Relaxed point defects in GaSc3As4 (P-43m)

Each is one defect in a periodic cell, named by the atoms that it adds and removes. Nearby atoms may have rearranged, and its site needn't be the most stable one. Unless it was free, the lattice is the bulk crystal's, which may come from another functional.

One Ga vacancy (As32Ga7Sc24), relaxed in r2SCAN:
63
Lattice="12.0079 0 0 0 12.0079 0 12.0079 12.0079 12.0079" pbc="T T T"
Ga 6.13 0 0
Ga 0.083 6.004 0
Ga 5.599 6.004 0
Sc 8.843 8.777 0.044
Sc 3.014 9.165 0.122
As 1.391 0.917 0.917
As 10.664 4.513 1.434
As 7.303 7.14 1.361
As 7.548 1.461 1.461
As 4.399 4.407 1.478
As 1.467 7.499 1.463
As 4.795 10.511 1.497
As 9.358 9.474 2.534
Sc 12.123 2.772 2.772
Sc 3.014 11.886 2.843
Sc 6.076 3.04 3.04
Sc 3.049 6.042 3.034
Sc 9.157 6.141 2.973
Sc 6.336 8.987 3.021
Sc 11.92 8.975 3.032
Sc 8.843 11.964 3.231
As 13.514 4.419 4.419
As 16.407 13.486 4.407
As 4.718 7.463 4.545
As 13.475 10.544 4.509
As 10.664 13.442 4.513
As 7.666 4.559 4.559
As 10.807 7.334 4.674
As 7.303 10.646 4.868
Sc 9.157 9.035 5.867
Ga 6.174 6.004 6.004
Ga 12.328 6.004 6.004
Sc 15.057 8.974 5.965
Ga 12.091 12.008 6.004
Ga 17.607 12.008 6.004
Sc 15.057 15.042 6.042
Sc 9.157 14.981 6.141
As 7.303 13.369 7.14
As 10.807 16.682 7.334
As 7.666 7.449 7.449
As 10.664 10.573 7.494
As 13.475 13.471 7.499
As 16.726 16.553 7.463
As 13.514 7.589 7.589
As 16.407 10.53 7.601
Sc 8.843 12.052 8.777
Sc 18.084 8.968 8.968
Sc 11.92 15.04 8.975
Sc 18.344 15.029 8.987
Sc 9.157 17.875 9.035
Sc 15.057 17.973 8.974
Sc 12.123 9.236 9.236
Sc 15.022 12.13 9.165
As 21.366 14.542 9.474
As 19.556 10.547 10.547
As 16.803 13.505 10.511
As 13.475 16.517 10.544
As 16.407 19.609 10.53
As 19.311 16.875 10.646
As 10.664 19.502 10.573
As 13.399 11.091 11.091
Sc 15.022 14.851 11.886
Sc 20.851 15.238 11.964
